Relaxed point defects in YInSe2 (R-3m)

Each is one defect in a periodic cell, named by the atoms that it adds and removes. Nearby atoms may have rearranged, and its site needn't be the most stable one. Unless it was free, the lattice is the bulk crystal's, which may come from another functional.

Y in place of one Se atom (In12Se23Y13, charge +1), relaxed in r2SCAN+rVV10:
48
Lattice="-8.2137 2.3711 -7.6745 -2.0534 -8.2988 -7.6745 -10.2671 1.1855 7.6745" pbc="T T T"
In -10.008 -3.633 -12.174
Y -11.441 -5.158 -9.955
Se -6.281 -5.941 -9.35
Se -8.257 -2.526 -9.2
Se -12.294 -2.598 -9.013
Y -16.365 -4.774 -7.686
Y -10.215 -1.251 -7.667
Y -14.354 -1.188 -7.64
Y -8.288 -4.8 -7.533
Y -12.397 -4.679 -6.913
Se -4.017 -7.12 -6.251
Se -18.475 -3.548 -6.263
Se -8.153 0.034 -6.189
Se -6.108 -3.639 -6.112
Se -12.221 0.03 -6.073
Se -8.097 -7.167 -5.971
Se -10.13 -3.473 -5.816
Se -14.604 -3.431 -5.839
In -10.013 1.081 -4.457
In -6.083 -5.859 -3.948
In -14.583 -6.012 -3.836
In -10.176 -5.978 -3.777
In -16.619 -2.364 -3.842
In -4.109 -2.447 -3.832
In -8.089 -2.261 -3.806
In -14.241 1.178 -3.826
In -12.279 -2.251 -3.704
In -6.82 1.456 -2.715
Se -12.27 -4.711 -1.768
Se -8.079 -4.76 -1.681
Se -2.052 -1.274 -1.686
Se -14.343 -1.177 -1.657
Se -16.322 2.293 -1.705
Se -6.097 -1.177 -1.612
Se -10.144 -1.067 -1.625
Se -12.064 2.434 -1.418
Y -14.372 -3.573 -0.161
Y -10.181 -3.525 -0.157
Y -4.07 -0.014 -0.062
Y -16.397 -0.06 -0.038
Y -12.264 -0.001 0.025
Y -8.163 0.063 0.111
Se -12.297 -2.466 1.485
Se -8.187 -2.354 1.603
Se -14.367 1.132 1.58
Se -10.261 1.015 1.817
In -10.279 -1.374 3.85
Y -10.208 1.157 7.446

Y in place of one Se atom (In12Se23Y13, charge +3), loosely relaxed in r2SCAN+rVV10:
48
Lattice="-8.2137 2.3711 -7.6745 -2.0534 -8.2988 -7.6745 -10.2671 1.1855 7.6745" pbc="T T T"
In -10.258 -3.19 -12.038
Y -10.2 -5.805 -10.473
Se -6.314 -5.912 -9.272
Se -8.28 -2.52 -9.272
Se -12.299 -2.464 -9.226
Y -16.403 -4.723 -7.717
Y -4.167 -4.742 -7.737
Y -14.378 -1.191 -7.671
Y -10.259 -1.24 -7.687
Y -6.192 -1.238 -7.731
Y -12.33 -4.721 -7.463
Y -8.202 -4.737 -7.444
Se -8.21 0.006 -6.056
Se -8.191 -7.139 -5.963
Se -4.093 -7.11 -6.049
Se -18.497 -3.556 -6.047
Se -14.418 -3.552 -6.008
Se -10.271 -3.523 -5.95
Se -6.123 -3.538 -6.024
Se -12.282 0.019 -6.027
In -10.495 1.029 -4.255
In -5.905 1.021 -4.323
In -14.354 -5.923 -3.758
In -10.26 -5.929 -3.823
In -6.147 -5.918 -3.785
In -16.42 -2.365 -3.768
In -12.341 -2.406 -3.756
In -8.192 -2.371 -3.786
In -14.41 1.189 -3.767
In -4.13 -2.392 -3.648
Se -12.332 -4.725 -1.622
Se -8.184 -4.728 -1.621
Se -14.355 -1.168 -1.598
Se -2.066 -1.196 -1.59
Se -10.191 -1.085 -1.603
Se -6.207 -1.138 -1.559
Se -16.415 2.352 -1.617
Se -12.193 2.401 -1.591
Y -10.238 -3.539 -0.057
Y -12.261 0.045 -0.035
Y -4.143 0.031 -0.012
Y -8.197 -0.015 0.181
Se -12.338 -2.375 1.57
Se -14.41 1.183 1.603
Se -8.23 -2.402 1.652
Se -10.302 1.156 1.713
In -10.246 -1.17 3.922
Y -10.273 1.184 7.628

Y in place of one Se atom (In12Se23Y13, charge +5), loosely relaxed in r2SCAN+rVV10:
48
Lattice="-8.2137 2.3711 -7.6745 -2.0534 -8.2988 -7.6745 -10.2671 1.1855 7.6745" pbc="T T T"
In -9.758 -3.491 -11.798
Y -12.609 -4.588 -10.976
Se -6.092 -5.937 -9.28
Se -8.162 -2.382 -9.34
Se -12.256 -2.543 -9.161
Y -8.023 -4.641 -7.68
Y -10.184 -1.246 -7.676
Y -16.377 -4.755 -7.63
Y -14.331 -1.215 -7.595
Y -12.409 -4.668 -7.184
Se -8.252 -7.051 -6.219
Se -4.076 -7.152 -6.057
Se -10.115 -3.613 -6.064
Se -8.147 -0.044 -6.075
Se -18.437 -3.591 -6.048
Se -6.104 -3.575 -6.035
Se -12.197 -0.03 -6.011
Se -14.465 -3.52 -5.883
In -6.979 -5.603 -4.165
In -10.089 0.737 -4.217
In -6.118 1.185 -3.996
In -4.032 -2.378 -3.774
In -14.291 1.175 -3.826
In -14.382 -5.998 -3.702
In -10.357 -5.958 -3.734
In -16.308 -2.391 -3.651
In -12.274 -2.407 -3.696
In -8.162 -2.33 -3.615
Se -12.266 -4.768 -1.619
Se -8.144 -4.75 -1.569
Se -14.252 -1.177 -1.575
Se -10.201 -1.174 -1.574
Se -2.014 -1.232 -1.59
Se -16.332 2.365 -1.604
Se -6.148 -1.237 -1.542
Se -12.096 2.36 -1.442
Y -14.295 -3.573 -0.012
Y -10.218 -3.603 -0.007
Y -16.336 0 -0.031
Y -4.082 -0.036 -0.037
Y -18.428 3.513 -0.044
Y -8.19 -0.226 0.146
Y -12.237 -0.051 0.128
Se -12.245 -2.484 1.718
Se -8.162 -2.454 1.714
Se -10.156 1.124 1.688
Se -14.367 1.168 1.681
In -10.192 -1.143 3.943

Y in place of one Se atom (In12Se23Y13, charge +2, atomic moments summing to 0.7 μB), loosely relaxed in r2SCAN+rVV10:
48
Lattice="-8.2137 2.3711 -7.6745 -2.0534 -8.2988 -7.6745 -10.2671 1.1855 7.6745" pbc="T T T"
In -10.008 -3.562 -12.212
Y -11.498 -5.16 -10.032
Se -6.262 -5.944 -9.334
Se -8.24 -2.534 -9.217
Se -12.293 -2.589 -9.049
Y -16.376 -4.77 -7.684
Y -10.201 -1.258 -7.696
Y -14.359 -1.185 -7.662
Y -8.22 -4.781 -7.518
Y -12.423 -4.676 -6.973
Se -4.012 -7.142 -6.201
Se -18.471 -3.547 -6.235
Se -8.163 0.009 -6.17
Se -6.087 -3.634 -6.088
Se -12.23 0.002 -6.085
Se -8.102 -7.163 -5.968
Se -10.138 -3.516 -5.867
Se -14.596 -3.427 -5.857
In -10.116 0.995 -4.491
In -6.111 -5.864 -3.948
In -4.112 -2.349 -3.899
In -14.563 -6.001 -3.824
In -10.18 -5.976 -3.766
In -16.579 -2.367 -3.817
In -8.092 -2.299 -3.806
In -14.261 1.163 -3.831
In -12.277 -2.291 -3.679
In -6.752 1.51 -2.771
Se -8.081 -4.757 -1.681
Se -12.271 -4.719 -1.741
Se -2.052 -1.263 -1.678
Se -16.325 2.293 -1.691
Se -14.331 -1.198 -1.647
Se -10.144 -1.064 -1.619
Se -6.155 -1.115 -1.591
Se -12.077 2.425 -1.421
Y -14.357 -3.584 -0.133
Y -10.175 -3.536 -0.15
Y -4.07 -0.01 -0.051
Y -16.384 -0.059 -0.037
Y -12.266 -0.005 0.021
Y -8.179 0.035 0.154
Se -12.285 -2.465 1.532
Se -8.18 -2.368 1.61
Se -14.361 1.138 1.583
Se -10.267 1.035 1.818
In -10.241 -1.329 3.888
Y -10.208 1.146 7.472

Y in place of one Se atom (In12Se23Y13, charge +4, atomic moments summing to 0.4 μB), relaxed in r2SCAN+rVV10:
48
Lattice="-8.2137 2.3711 -7.6745 -2.0534 -8.2988 -7.6745 -10.2671 1.1855 7.6745" pbc="T T T"
In -9.725 -3.458 -11.725
Y -12.495 -4.653 -10.909
Se -8.166 -2.369 -9.353
Se -6.101 -5.954 -9.314
Se -12.302 -2.489 -9.169
Y -8.108 -4.695 -7.734
Y -10.205 -1.242 -7.677
Y -16.361 -4.762 -7.589
Y -14.345 -1.206 -7.568
Y -12.335 -4.711 -7.279
Se -8.226 -7.08 -6.186
Se -6.141 -3.584 -6.107
Se -8.156 -0.063 -6.06
Se -4.084 -7.143 -6.027
Se -18.441 -3.574 -6.023
Se -10.116 -3.593 -6.043
Se -12.211 -0.028 -6.005
Se -14.403 -3.549 -5.897
In -6.875 -5.58 -4.157
In -10.075 0.682 -4.147
In -6.184 1.201 -3.905
In -4.062 -2.399 -3.8
In -14.301 1.196 -3.822
In -14.366 -6.003 -3.737
In -10.325 -5.96 -3.729
In -16.273 -2.376 -3.695
In -12.28 -2.433 -3.734
In -8.146 -2.396 -3.616
Se -12.26 -4.773 -1.596
Se -14.256 -1.185 -1.581
Se -10.217 -1.176 -1.608
Se -6.129 -1.237 -1.552
Se -2.013 -1.232 -1.591
Se -16.344 2.378 -1.573
Se -8.151 -4.763 -1.524
Se -12.17 2.365 -1.475
Y -14.322 -3.581 -0.013
Y -10.211 -3.569 0.016
Y -16.344 -0.012 -0.03
Y -4.069 -0.031 -0.027
Y -18.444 3.516 -0.01
Y -8.19 -0.138 0.071
Y -12.249 -0.031 0.112
Se -12.268 -2.454 1.692
Se -8.173 -2.381 1.693
Se -14.377 1.15 1.689
Se -10.164 1.119 1.688
In -10.189 -1.126 3.913

In in place of one Se atom (In13Se23Y12, charge +1, atomic moments summing to 1 μB), relaxed in r2SCAN+rVV10:
48
Lattice="-8.2137 2.3711 -7.6745 -2.0534 -8.2988 -7.6745 -10.2671 1.1855 7.6745" pbc="T T T"
In -10.27 -3.488 -11.537
In -10.441 -6.012 -9.852
Se -6.185 -5.921 -9.313
Se -8.226 -2.396 -9.31
Se -12.362 -2.342 -9.225
Y -16.444 -4.743 -7.675
Y -10.259 -1.203 -7.7
Y -12.393 -4.694 -7.59
Y -8.152 -4.706 -7.641
Y -14.374 -1.182 -7.597
Se -8.233 -7.087 -6.108
Se -4.095 -7.11 -6.098
Se -18.522 -3.57 -6.066
Se -10.254 -3.587 -6.105
Se -6.153 -3.553 -6.1
Se -8.211 0.01 -6.096
Se -14.411 -3.562 -6
Se -12.203 0.069 -5.958
In -10.142 1.259 -4.311
In -14.4 -5.968 -3.86
In -10.238 -5.913 -3.896
In -16.486 -2.4 -3.862
In -12.275 -2.387 -3.759
In -4.104 -2.377 -3.846
In -6.097 1.137 -3.818
In -14.369 1.238 -3.762
In -6.137 -5.917 -3.72
In -8.195 -2.363 -3.739
Se -12.313 -4.733 -1.66
Se -14.364 -1.176 -1.674
Se -16.417 2.375 -1.656
Se -8.167 -4.715 -1.584
Se -10.231 -1.175 -1.622
Se -6.156 -1.23 -1.557
Se -2.069 -1.193 -1.624
Se -12.303 2.405 -1.612
Y -12.31 -7.105 -0.068
Y -14.364 -3.538 -0.059
Y -16.41 0.002 -0.054
Y -10.276 -3.562 -0.01
Y -12.3 0.015 -0.046
Y -4.118 0.018 -0.027
Y -8.21 -0.079 0.078
Se -12.341 -2.366 1.557
Se -14.382 1.166 1.563
Se -10.269 1.185 1.627
Se -8.24 -2.394 1.668
In -10.318 -1.191 3.818

In in place of one Se atom (In13Se23Y12, charge +3), relaxed in r2SCAN+rVV10:
48
Lattice="-8.2137 2.3711 -7.6745 -2.0534 -8.2988 -7.6745 -10.2671 1.1855 7.6745" pbc="T T T"
In -10.278 -3.592 -11.996
In -10.288 -5.909 -10.069
Se -6.222 -5.897 -9.302
Se -8.226 -2.437 -9.297
Se -12.329 -2.423 -9.249
Y -16.409 -4.732 -7.707
Y -14.362 -1.177 -7.65
Y -10.265 -1.235 -7.728
Y -12.424 -4.676 -7.506
Y -8.106 -4.678 -7.535
Se -8.231 -7.094 -6.081
Se -4.086 -7.129 -6.11
Se -18.511 -3.569 -6.097
Se -10.257 -3.58 -6.074
Se -8.219 0.028 -6.106
Se -14.421 -3.534 -5.997
Se -6.121 -3.536 -6.025
Se -12.212 0.063 -6
In -10.263 1.185 -4.296
In -6.195 1.198 -4.298
In -10.238 -5.913 -3.872
In -14.371 -5.916 -3.772
In -12.289 -2.363 -3.776
In -14.352 1.213 -3.781
In -6.163 -5.945 -3.74
In -16.425 -2.362 -3.69
In -8.229 -2.37 -3.746
In -4.14 -2.392 -3.71
Se -12.311 -4.699 -1.646
Se -8.171 -4.718 -1.61
Se -14.325 -1.154 -1.58
Se -6.207 -1.168 -1.582
Se -2.082 -1.201 -1.639
Se -10.251 -1.108 -1.562
Se -16.385 2.357 -1.643
Se -12.248 2.354 -1.555
Y -4.151 0.03 -0.059
Y -14.386 -3.547 -0.047
Y -10.25 -3.541 -0.039
Y -16.426 -0.013 -0.042
Y -12.295 0.018 0.061
Y -8.21 -0.118 0.157
Se -12.328 -2.488 1.71
Se -8.22 -2.417 1.67
Se -14.479 1.236 1.713
Se -10.25 1.194 1.651
In -10.256 -1.19 3.907
Y -10.272 1.184 7.536

In in place of one Se atom (In13Se23Y12, charge -1, atomic moments summing to 1.1 μB), relaxed in r2SCAN+rVV10:
48
Lattice="-8.2137 2.3711 -7.6745 -2.0534 -8.2988 -7.6745 -10.2671 1.1855 7.6745" pbc="T T T"
In -10.327 -3.444 -11.215
In -10.267 -5.921 -9.668
Se -12.336 -2.305 -9.257
Se -6.125 -5.924 -9.248
Se -8.194 -2.341 -9.241
Y -20.522 -4.737 -7.67
Y -16.451 -4.734 -7.706
Y -12.341 -4.704 -7.675
Y -8.202 -4.735 -7.673
Y -14.389 -1.192 -7.644
Y -10.256 -1.168 -7.637
Se -8.213 -7.111 -6.053
Se -4.089 -7.106 -6.057
Se -18.486 -3.556 -6.096
Se -10.266 -3.561 -6.052
Se -6.144 -3.553 -6.063
Se -8.197 0.012 -6.051
Se -14.399 -3.571 -6.05
Se -12.328 -0.003 -6.04
In -14.476 -5.976 -3.889
In -10.288 -5.941 -3.85
In -6.107 -5.942 -3.86
In -16.535 -2.432 -3.92
In -4.078 -2.363 -3.882
In -8.195 -2.329 -3.856
In -12.32 -2.37 -3.819
In -14.376 1.186 -3.819
In -10.197 1.24 -3.803
In -6.103 1.088 -3.542
Se -14.385 -1.19 -1.66
Se -10.233 -1.21 -1.654
Se -12.322 -4.755 -1.646
Se -8.192 -4.731 -1.645
Se -6.112 -1.229 -1.59
Se -2.052 -1.186 -1.595
Se -16.439 2.373 -1.643
Se -12.329 2.415 -1.649
Y -12.302 0.012 -0.089
Y -10.271 -3.578 -0.036
Y -14.351 -3.549 -0.009
Y -16.409 0.015 -0.002
Y -8.191 -0.034 -0.002
Y -4.087 0.001 0.032
Se -12.302 -2.327 1.512
Se -14.329 1.18 1.52
Se -8.24 -2.383 1.621
Se -10.263 1.187 1.571
In -10.362 -1.256 3.788

In in place of one Se atom (In13Se23Y12, charge -3), loosely relaxed in r2SCAN+rVV10:
48
Lattice="-8.2137 2.3711 -7.6745 -2.0534 -8.2988 -7.6745 -10.2671 1.1855 7.6745" pbc="T T T"
In -10.23 -3.436 -11.136
In -10.231 -5.903 -9.644
Se -6.096 -5.902 -9.21
Se -12.371 -2.322 -9.244
Se -8.157 -2.327 -9.202
Y -12.275 -4.76 -7.727
Y -8.231 -4.751 -7.707
Y -16.45 -4.728 -7.703
Y -8.211 2.37 -7.673
Y -14.433 -1.219 -7.637
Y -10.271 -1.176 -7.644
Se -4.095 -7.106 -6.078
Se -18.502 -3.565 -6.108
Se -12.382 -0.036 -6.122
Se -8.203 0.004 -6.072
Se -8.189 -7.123 -6.035
Se -14.412 -3.587 -6.028
Se -10.267 -3.533 -6.028
Se -6.117 -3.537 -6.034
In -16.558 -2.448 -3.981
In -14.588 -5.98 -3.906
In -10.323 -5.962 -3.866
In -6.027 -5.954 -3.91
In -12.27 -2.263 -3.857
In -8.166 -2.26 -3.907
In -4.071 -2.338 -3.874
In -14.27 1.183 -3.855
In -10.279 1.195 -3.532
In -6.046 1.16 -3.464
Se -8.215 -4.745 -1.662
Se -14.391 -1.193 -1.68
Se -12.319 -4.764 -1.648
Se -10.207 -1.256 -1.637
Se -6.146 -1.253 -1.57
Se -2.06 -1.192 -1.594
Se -16.449 2.379 -1.644
Se -12.357 2.458 -1.632
Y -12.288 0.019 -0.139
Y -8.208 0.051 -0.054
Y -10.267 -3.58 -0.033
Y -14.341 -3.55 0
Y -16.404 0.024 0.009
Y -4.098 -0.008 0.028
Se -12.301 -2.292 1.457
Se -14.293 1.165 1.461
Se -8.262 -2.39 1.644
Se -10.306 1.163 1.593
In -10.424 -1.355 3.772

In in place of one Se atom (In13Se23Y12, charge +2, atomic moments summing to 0.5 μB), loosely relaxed in r2SCAN+rVV10:
48
Lattice="-8.2137 2.3711 -7.6745 -2.0534 -8.2988 -7.6745 -10.2671 1.1855 7.6745" pbc="T T T"
In -10.263 -3.6 -11.743
In -10.716 -6.099 -9.886
Se -6.185 -5.901 -9.328
Se -12.343 -2.36 -9.27
Se -8.216 -2.41 -9.335
Y -10.249 -1.214 -7.754
Y -16.43 -4.735 -7.65
Y -14.374 -1.179 -7.662
Y -8.136 -4.696 -7.627
Y -12.422 -4.654 -7.541
Se -8.212 -7.08 -6.119
Se -4.089 -7.123 -6.121
Se -18.521 -3.565 -6.063
Se -10.242 -3.571 -6.114
Se -6.154 -3.553 -6.081
Se -8.219 0.018 -6.114
Se -14.416 -3.506 -5.994
Se -12.206 0.067 -6.018
In -10.214 1.208 -4.459
In -10.217 -5.901 -3.893
In -6.168 1.131 -3.869
In -14.37 -5.932 -3.823
In -16.434 -2.368 -3.804
In -4.125 -2.369 -3.809
In -6.148 -5.957 -3.707
In -12.266 -2.357 -3.745
In -8.232 -2.362 -3.749
In -14.334 1.231 -3.743
Se -12.296 -4.699 -1.65
Se -2.054 -1.18 -1.654
Se -8.18 -4.723 -1.599
Se -14.322 -1.16 -1.61
Se -6.163 -1.201 -1.601
Se -10.236 -1.129 -1.569
Se -16.383 2.372 -1.647
Se -12.305 2.372 -1.544
Y -12.295 -7.102 -0.105
Y -4.123 0.034 -0.076
Y -10.254 -3.554 0.003
Y -14.366 -3.538 -0.048
Y -16.406 0 -0.044
Y -8.182 -0.108 0.116
Y -12.294 0.019 0.061
Se -14.422 1.19 1.646
Se -10.223 1.21 1.627
Se -12.333 -2.459 1.687
Se -8.201 -2.4 1.665
In -10.254 -1.164 3.878

In in place of one Se atom (In13Se23Y12, charge -2, atomic moments summing to 0.6 μB), loosely relaxed in r2SCAN+rVV10:
48
Lattice="-8.2137 2.3711 -7.6745 -2.0534 -8.2988 -7.6745 -10.2671 1.1855 7.6745" pbc="T T T"
In -10.232 -3.419 -11.148
In -10.212 -5.891 -9.638
Se -6.095 -5.927 -9.23
Se -12.356 -2.31 -9.234
Se -8.181 -2.314 -9.222
Y -20.527 -4.742 -7.669
Y -16.461 -4.735 -7.718
Y -12.312 -4.736 -7.702
Y -8.199 -4.734 -7.707
Y -14.402 -1.198 -7.62
Y -10.267 -1.17 -7.624
Se -8.215 -7.105 -6.057
Se -4.094 -7.102 -6.076
Se -18.494 -3.56 -6.11
Se -14.417 -3.592 -6.05
Se -10.262 -3.565 -6.055
Se -6.132 -3.546 -6.069
Se -8.194 0.004 -6.067
Se -12.347 -0.015 -6.035
In -16.576 -2.455 -3.972
In -14.529 -5.987 -3.907
In -10.301 -5.949 -3.85
In -6.049 -5.935 -3.909
In -4.076 -2.356 -3.872
In -8.162 -2.282 -3.908
In -12.317 -2.366 -3.85
In -14.376 1.19 -3.848
In -10.218 1.228 -3.545
In -6.032 1.156 -3.478
Se -12.32 -4.772 -1.656
Se -14.393 -1.195 -1.686
Se -10.242 -1.225 -1.665
Se -16.452 2.382 -1.653
Se -12.348 2.415 -1.661
Se -8.19 -4.731 -1.65
Se -6.129 -1.246 -1.568
Se -2.065 -1.193 -1.589
Y -12.312 0.006 -0.107
Y -10.277 -3.586 -0.048
Y -14.336 -3.549 -0.014
Y -16.402 0.027 -0.009
Y -8.203 0.008 -0.031
Y -4.096 -0.009 0.044
Se -12.299 -2.313 1.48
Se -14.315 1.175 1.485
Se -8.268 -2.387 1.622
Se -10.296 1.167 1.593
In -10.404 -1.299 3.772

Y in place of one In atom (In22Se46Y24, charge +2), relaxed in r2SCAN+rVV10:
92
Lattice="-12.3205 2.3711 -7.6745 -10.2671 -10.6699 0 -12.3205 4.7422 7.6745" pbc="T T T"
Se -24.623 -7.164 -6.181
Se -20.548 -7.172 -6.159
Se -16.345 0.03 -6.168
Se -12.307 0.01 -6.215
Se -18.455 -3.559 -6.034
In -12.309 -2.317 -3.864
In -26.617 -5.952 -3.84
In -22.595 -5.982 -3.817
In -18.519 -5.966 -3.836
In -14.382 -5.871 -3.84
In -24.644 -2.438 -3.835
In -20.521 -2.428 -3.836
In -16.384 -2.333 -3.843
In -18.388 1.173 -3.831
In -14.331 1.186 -3.842
In -10.308 1.184 -3.835
In -6.25 1.202 -3.838
Se -24.634 2.481 -1.915
Se -14.409 -8.27 -1.653
Se -20.493 2.36 -1.677
Se -28.699 -4.745 -1.617
Se -16.449 -4.741 -1.647
Se -12.317 -4.714 -1.626
Se -8.213 -4.724 -1.603
Se -22.584 -1.265 -1.596
Se -26.702 -1.217 -1.598
Se -18.436 -1.17 -1.609
Se -6.238 -1.166 -1.585
Se -18.56 -8.331 -1.51
Se -24.605 -4.796 -1.505
Se -20.596 -4.804 -1.53
Se -14.356 -1.127 -1.521
Se -10.285 -1.134 -1.497
Se -16.361 2.359 -1.52
Se -12.331 2.36 -1.461
Y -30.777 -3.549 -0.066
Y -24.64 -0.007 -0.076
Y -4.111 0.012 -0.091
Y -26.691 3.562 -0.114
Y -22.572 3.557 -0.124
Y -16.445 -7.105 -0.006
Y -12.32 -7.106 -0.034
Y -8.203 -7.105 -0.001
Y -26.685 -3.562 0.036
Y -18.495 -3.565 -0.019
Y -14.381 -3.564 -0.006
Y -10.262 -3.563 0.028
Y -6.143 -3.565 0
Y -28.732 0.007 0.011
Y -20.54 0.004 -0.042
Y -18.48 3.556 -0.004
Y -20.537 -7.119 0.112
Y -22.588 -3.558 0.073
Y -16.443 -0.006 0.064
Y -12.326 -0.017 0.119
Y -8.211 -0.011 0.091
Y -14.385 3.556 0.123
Se -26.629 1.245 1.524
Se -22.622 1.238 1.501
Se -20.597 4.757 1.516
Se -10.268 -5.956 1.62
Se -18.459 -5.911 1.631
Se -14.373 -5.947 1.596
Se -28.785 -2.385 1.604
Se -16.45 -2.397 1.597
Se -24.641 -2.296 1.593
Se -20.525 -2.341 1.592
Se -18.527 1.187 1.614
Se -6.083 1.17 1.582
Se -12.332 -2.421 1.656
Se -8.175 -2.401 1.651
Se -16.468 4.754 1.67
Se -22.593 -6.035 1.909
Se -14.29 1.234 1.906
Se -10.354 1.232 1.92
In -16.413 -4.751 3.821
In -24.72 -4.567 3.838
In -20.436 -4.572 3.834
In -14.469 -1.356 3.832
In -10.186 -1.361 3.828
In -18.493 -1.18 3.845
In -22.581 -1.123 3.833
In -20.61 2.399 3.835
In -16.622 2.372 3.83
Y -12.32 2.372 3.841
In -8.016 2.372 3.836
Se -14.284 3.51 5.748
Se -10.351 3.508 5.762
Se -22.573 -3.509 6.014
Se -16.447 -0.017 6.039
Se -18.458 -3.535 6.073
Y -22.58 -5.911 7.554
